Relaxed crystal structures

NaAgCrO4 (Cmcm), relaxed in r2SCAN+rVV10:
{"group": "Cmcm", "cell": {"a": 5.817, "b": 9.237, "c": 6.935}, "sites": [["Na", "4a", 0, 0, 0], ["Ag", "4c", 0, 0.2983, 0.25], ["Cr", "4c", 0, 0.6448, 0.25], ["O", "8f", 0, 0.251, 0.5579], ["O", "8g", 0.2308, 0.5409, 0.25]]}

NaCrO2 (R-3m), relaxed in r2SCAN+rVV10:
{"group": "R-3m", "cell": {"a": 2.96, "c": 15.822}, "sites": [["Cr", "3a", 0, 0, 0], ["Na", "3b", 0, 0, 0.5], ["O", "6c", 0, 0, 0.2666]]}

NaCrTiO4 (P21/m), relaxed in r2SCAN+rVV10:
{"group": "P2_1/m", "cell": {"a": 5.044, "b": 5.859, "c": 5.798, "beta": 105.6}, "sites": [["Na", "2e", 0.6796, 0.25, 0.5006], ["Ti", "2a", 0, 0, 0], ["Cr", "2e", 0.4936, 0.25, -0.0107], ["O", "4f", 0.3871, 0.0032, 0.1864], ["O", "2e", 0.8856, 0.25, 0.178], ["O", "2e", 0.0979, 0.25, 0.8131]]}

NaMnCrO4 (P21/m), relaxed in r2SCAN+rVV10:
{"group": "P2_1/m", "cell": {"a": 4.971, "b": 5.708, "c": 5.8, "beta": 106.26}, "sites": [["Na", "2e", 0.6816, 0.25, 0.5023], ["Mn", "2a", 0, 0, 0], ["Cr", "2e", 0.4905, 0.25, -0.011], ["O", "4f", 0.3823, 0.0027, 0.1861], ["O", "2e", 0.8909, 0.25, 0.1735], ["O", "2e", 0.0905, 0.25, 0.8156]]}

NaMn2CrO6 (Cm), relaxed in r2SCAN+rVV10:
{"group": "Cm", "cell": {"a": 4.924, "b": 8.496, "c": 5.876, "beta": 106.35}, "sites": [["Na", "2a", 0.17, 0, 0.51], ["Cr", "2a", -0.0064, 0, -0.0036], ["Mn", "4b", 0.0007, 0.3327, 0.0109], ["O", "2a", 0.3965, 0, 0.1839], ["O", "4b", 0.8893, 0.1692, 0.1852], ["O", "2a", 0.5876, 0, 0.8287], ["O", "4b", 0.1157, 0.1731, 0.8287]]}

NaCrSi2O6 (C2/c), relaxed in r2SCAN+rVV10:
{"group": "C2/c", "cell": {"a": 9.553, "b": 8.676, "c": 5.259, "beta": 107.51}, "sites": [["Na", "4e", 0, 0.3004, 0.25], ["Cr", "4e", 0, 0.9082, 0.25], ["Si", "8f", 0.293, 0.092, 0.2349], ["O", "8f", 0.1137, 0.0804, 0.1375], ["O", "8f", 0.3604, 0.2602, 0.3074], ["O", "8f", 0.3543, 0.0114, 0.0083]]}

NaMn2CrO6 (C2/m), relaxed in r2SCAN+rVV10:
{"group": "C2/m", "cell": {"a": 14.776, "b": 2.879, "c": 6.322, "beta": 121.72}, "sites": [["Cr", "2a", 0, 0, 0], ["Na", "2c", 0, 0, 0.5], ["Mn", "4i", 0.3303, 0, -0.0175], ["O", "4i", 0.1574, 0, 0.192], ["O", "4i", 0.4802, 0, 0.1849], ["O", "4i", 0.8204, 0, 0.1752]]}

NaCrTi2O6 (C2/m), relaxed in r2SCAN+rVV10:
{"group": "C2/m", "cell": {"a": 5.089, "b": 8.802, "c": 5.835, "beta": 108.2}, "sites": [["Na", "2a", 0, 0, 0], ["Ti", "4h", 0, 0.1677, 0.5], ["Cr", "2d", 0, 0.5, 0.5], ["O", "4i", 0.2233, 0, 0.6822], ["O", "8j", 0.2357, 0.3333, 0.6811]]}

NaMn2CrO6 (P63/m), relaxed in r2SCAN+rVV10:
{"group": "P6_3/m", "cell": {"a": 4.916, "c": 11.384}, "sites": [["Cr", "2b", 0, 0, 0], ["Mn", "4f", "1/3", "2/3", -0.0058], ["Na", "2c", "1/3", "2/3", 0.25], ["O", "12i", 0.3413, -0.008, 0.0882]]}

NaMn2CrO6 (P63/mcm), relaxed in r2SCAN+rVV10:
{"group": "P6_3/mcm", "cell": {"a": 4.904, "c": 11.438}, "sites": [["Cr", "2b", 0, 0, 0], ["Mn", "4d", "1/3", "2/3", 0], ["Na", "2a", 0, 0, 0.25], ["O", "12k", 0.3431, 0, 0.0881]]}
